Relaxed point defects in Ti4CN3 (R-3m)

Each is one defect in a periodic cell, named by the atoms that it adds and removes. Nearby atoms may have rearranged, and its site needn't be the most stable one. Unless it was free, the lattice is the bulk crystal's, which may come from another functional.

Hf in place of one Ti atom (C12HfN36Ti47), relaxed in r2SCAN:
96
Lattice="9.0236 5.2098 0 0 -10.4195 0 3.0079 -3.4732 -9.841" pbc="T T T"
Ti 3.008 -12.138 -8.648
Ti 7.516 -9.554 -8.619
Ti 4.509 -9.544 -8.619
Ti 3.008 -6.948 -8.622
Ti 6.022 -6.947 -8.62
Ti 9.023 -6.946 -8.622
Ti 4.529 -4.35 -8.648
Ti 7.523 -4.345 -8.62
Ti 10.527 -4.336 -8.62
Ti 6.016 -1.735 -8.621
Ti 9.017 -1.738 -8.62
Ti 10.514 0.86 -8.648
N 10.494 -7.795 -7.37
N 3.008 -5.248 -7.37
N 4.545 -2.586 -7.37
N 3.008 -10.415 -7.348
N 6.019 -10.417 -7.349
N 4.513 -7.819 -7.348
N 7.515 -7.813 -7.348
N 6.02 -5.212 -7.347
N 9.02 -5.207 -7.348
N 7.524 -2.604 -7.349
N 10.527 -2.609 -7.349
N 9.02 -0.002 -7.348
Ti 3.008 -8.682 -6.128
Ti 6.014 -8.685 -6.128
Ti 4.529 -6.112 -6.129
Ti 7.521 -6.078 -6.129
Ti 10.509 -6.044 -6.129
Hf 3.008 -3.473 -6.147
Ti 6.055 -3.471 -6.129
Ti 9.025 -3.472 -6.128
Ti 7.519 -0.869 -6.128
Ti 10.507 -0.902 -6.128
Ti 4.533 -0.835 -6.128
Ti 8.984 1.737 -6.128
N 1.503 -9.547 -4.916
N 4.512 -9.547 -4.916
N 3.008 -6.95 -4.917
N 6.019 -6.949 -4.917
N 9.021 -6.944 -4.918
N 4.541 -4.358 -4.897
N 7.523 -4.343 -4.917
N 3.008 -1.704 -4.896
N 6.019 -1.735 -4.917
N 9.02 -1.739 -4.916
N 7.516 0.867 -4.916
N 10.499 0.852 -4.897
Ti 3.008 -10.415 -3.707
Ti 1.508 -7.821 -3.712
Ti 4.51 -7.821 -3.711
Ti 7.516 -7.81 -3.711
Ti 3.008 -5.233 -3.68
Ti 6.018 -5.211 -3.705
Ti 9.016 -5.209 -3.711
Ti 1.482 -2.594 -3.68
Ti 4.531 -2.593 -3.68
Ti 7.524 -2.6 -3.712
Ti 6.023 0.001 -3.712
Ti 9.021 -0.002 -3.707
N 3.009 -8.677 -2.49
N 1.502 -6.082 -2.491
N 4.513 -6.081 -2.492
N 7.523 -6.081 -2.492
N 3.008 -3.474 -2.491
N 6.019 -3.473 -2.492
N 9.024 -3.472 -2.496
N 1.503 -0.864 -2.493
N 4.514 -0.864 -2.492
N 7.515 -0.87 -2.491
N 6.015 1.736 -2.494
N 9.019 1.735 -2.491
Ti 1.504 -9.554 -1.229
Ti 3.008 -6.948 -1.218
Ti 6.013 -6.946 -1.227
Ti 1.506 -4.34 -1.218
Ti 4.511 -4.341 -1.218
Ti 7.518 -4.341 -1.229
Ti 3.009 -1.74 -1.222
Ti 6.016 -1.737 -1.219
Ti 9.025 -1.734 -1.227
Ti 4.511 0.866 -1.222
Ti 7.522 0.869 -1.223
Ti 9.023 3.474 -1.225
C 1.505 -7.812 -0.004
C 3.008 -5.211 0.001
C 6.013 -5.211 -0.004
C 9.023 -5.209 -0.006
C 1.505 -2.608 -0.002
C 4.51 -2.603 -0.002
C 7.519 -2.602 -0.004
C 3.011 0 -0.004
C 6.016 0.001 -0.001
C 9.023 -0.003 -0.004
C 4.514 2.605 -0.004
C 7.517 2.602 -0.004

Hf in place of one C atom (C11HfN36Ti48), relaxed in r2SCAN:
96
Lattice="9.0236 5.2098 0 0 -10.4195 0 3.0079 -3.4732 -9.841" pbc="T T T"
C 4.491 -6.081 -9.822
C 10.514 -6.094 -9.82
Hf 3.749 -3.049 -9.712
Ti 7.52 -9.552 -8.626
Ti 4.514 -9.541 -8.618
Ti 2.984 -6.967 -8.628
Ti 6.028 -7.011 -8.616
Ti 8.992 -6.955 -8.626
Ti 7.53 -4.346 -8.614
Ti 10.481 -4.296 -8.626
Ti 6.055 -1.718 -8.605
Ti 9.024 -1.735 -8.627
Ti 10.467 0.837 -8.562
Ti 2.803 -11.902 -8.281
Ti 4.632 -4.648 -8.288
N 4.454 -2.639 -7.392
N 7.511 -2.608 -7.352
N 9.018 -0.002 -7.353
N 6.011 -10.423 -7.348
N 2.993 -10.3 -7.268
N 4.519 -7.829 -7.335
N 7.52 -7.83 -7.342
N 10.471 -7.812 -7.297
N 2.989 -5.259 -7.296
N 6.112 -5.279 -7.265
N 9.013 -5.199 -7.339
N 10.513 -2.599 -7.346
Ti 3.018 -8.678 -6.137
Ti 6.026 -8.711 -6.135
Ti 4.511 -6.12 -6.06
Ti 7.524 -6.074 -6.13
Ti 10.474 -6.054 -6.065
Ti 2.998 -3.48 -6.104
Ti 6.012 -3.461 -6.105
Ti 9.002 -3.461 -6.137
Ti 4.531 -0.874 -6.119
Ti 7.524 -0.87 -6.143
Ti 10.531 -0.862 -6.142
Ti 9.026 1.736 -6.124
N 4.539 -9.545 -4.933
N 6.035 -6.964 -4.916
N 9.008 -6.965 -4.913
N 3.013 -6.935 -4.921
N 4.511 -4.349 -4.908
N 7.509 -4.336 -4.925
N 10.521 -4.314 -4.929
N 3.011 -1.75 -4.925
N 6.021 -1.737 -4.924
N 9.008 -1.719 -4.933
N 7.518 0.862 -4.918
N 10.517 0.865 -4.91
Ti 3.067 -10.45 -3.781
Ti 1.494 -7.744 -3.781
Ti 9.003 -5.221 -3.757
Ti 4.532 -7.802 -3.7
Ti 7.511 -7.816 -3.709
Ti 3.005 -5.191 -3.712
Ti 6.023 -5.216 -3.711
Ti 1.517 -2.603 -3.701
Ti 4.505 -2.617 -3.703
Ti 7.525 -2.61 -3.716
Ti 6.012 -0.012 -3.727
Ti 9.006 -0.003 -3.705
N 3.127 -8.613 -2.598
N 9 -3.442 -2.586
N 1.518 -0.898 -2.581
N 1.497 -6.076 -2.498
N 4.512 -6.071 -2.496
N 7.513 -6.084 -2.503
N 3.002 -3.472 -2.482
N 5.998 -3.474 -2.498
N 4.508 -0.874 -2.499
N 7.512 -0.876 -2.496
N 6.022 1.728 -2.502
N 9.017 1.721 -2.499
Ti 1.657 -9.461 -1.754
Ti 7.416 -4.333 -1.31
Ti 8.969 3.378 -1.313
Ti 3.016 -6.922 -1.229
Ti 6.013 -6.945 -1.213
Ti 1.494 -4.349 -1.223
Ti 4.491 -4.349 -1.219
Ti 9.018 -1.771 -1.189
Ti 2.974 -1.727 -1.189
Ti 6.01 -1.739 -1.228
Ti 4.541 0.86 -1.231
Ti 7.504 0.855 -1.223
C 1.466 -7.87 0.001
C 4.504 -7.82 -0.01
C 2.997 -5.231 -0.005
C 6.013 -5.211 -0.003
C 4.495 -2.609 -0.001
C 2.944 -0.006 0
C 5.992 0 -0.005
C 9.011 -0.013 -0.002
C 7.517 2.604 -0.003

Hf in place of one N atom (C12HfN35Ti48), relaxed in r2SCAN:
96
Lattice="9.0236 5.2098 0 0 -10.4195 0 3.0079 -3.4732 -9.841" pbc="T T T"
C 4.504 -11.26 -9.837
C 7.532 -11.258 -9.838
C 9.151 -8.752 -9.777
C 10.511 -6.1 -9.837
C 3.038 -3.477 -9.839
C 8.997 -3.477 -9.839
C 11.912 -3.542 -9.776
C 6.015 -3.33 -9.775
C 10.551 -0.888 -9.838
Ti 3.01 -12.153 -8.605
Ti 4.497 -9.556 -8.612
Ti 7.536 -9.559 -8.611
Ti 2.993 -6.959 -8.612
Ti 9.039 -6.953 -8.611
Ti 6.021 -6.947 -8.571
Ti 10.492 -4.36 -8.604
Ti 4.516 -4.321 -8.609
Ti 7.523 -4.321 -8.613
Ti 6.022 -1.688 -8.603
Ti 9.024 -1.736 -8.607
Ti 10.568 0.847 -8.601
N 4.514 -7.813 -7.354
N 7.525 -7.815 -7.355
N 6.02 -5.207 -7.355
N 3.003 -10.422 -7.346
N 6.016 -10.391 -7.35
N 10.544 -7.82 -7.346
N 3.034 -5.217 -7.349
N 9.004 -5.222 -7.349
N 4.508 -2.598 -7.345
N 7.522 -2.596 -7.346
N 10.52 -2.606 -7.346
N 9.033 -0.005 -7.346
Ti 3.011 -8.688 -6.144
Ti 6.022 -8.674 -6.139
Ti 4.517 -6.074 -6.14
Ti 7.509 -6.076 -6.137
Ti 10.529 -6.087 -6.141
Ti 3.014 -3.475 -6.11
Ti 6.011 -3.474 -6.148
Ti 9.019 -3.476 -6.142
Ti 4.509 -0.866 -6.143
Ti 7.527 -0.855 -6.138
Ti 10.542 -0.863 -6.143
Ti 9.032 1.739 -6.148
N 4.518 -9.541 -4.94
N 3.009 -6.955 -4.939
N 6.025 -6.954 -4.936
N 9.02 -6.942 -4.939
N 4.525 -4.343 -4.932
N 7.533 -4.338 -4.939
N 10.524 -4.33 -4.943
N 3.011 -1.724 -4.936
N 6.028 -1.73 -4.941
N 9.021 -1.745 -4.943
N 7.513 0.868 -4.939
N 10.521 0.863 -4.934
Ti 3.006 -10.384 -3.756
Ti 3.014 -5.256 -3.772
Ti 6.049 -5.226 -3.761
Ti 1.469 -2.584 -3.768
Ti 4.557 -2.576 -3.772
Ti 9 -0.012 -3.757
Ti 1.499 -7.791 -3.717
Ti 4.521 -7.789 -3.724
Ti 7.541 -7.832 -3.724
Ti 9.051 -5.216 -3.721
Ti 7.501 -2.622 -3.717
Ti 5.993 -0.003 -3.718
N 3.01 -8.642 -2.514
N 1.448 -6.127 -2.519
N 4.572 -6.127 -2.518
N 7.556 -6.097 -2.512
N 6.088 -3.498 -2.516
N 9.026 -3.471 -2.511
N 7.488 -0.886 -2.517
N 1.491 -0.79 -2.518
N 4.527 -0.789 -2.52
N 6.019 1.738 -2.509
N 8.955 1.713 -2.517
Hf 3.015 -3.469 -1.587
Ti 1.482 -9.466 -1.223
Ti 6.076 -7.009 -1.221
Ti 3.007 -6.899 -1.23
Ti 1.107 -4.573 -1.232
Ti 4.914 -4.575 -1.229
Ti 7.607 -4.359 -1.224
Ti 5.977 -1.759 -1.23
Ti 8.964 -1.795 -1.224
Ti 3.01 -1.271 -1.232
Ti 7.44 0.848 -1.223
Ti 4.536 0.952 -1.225
Ti 9.069 3.449 -1.233
C 3.011 -5.179 -0.059
C 1.532 -2.617 -0.059
C 4.49 -2.617 -0.056
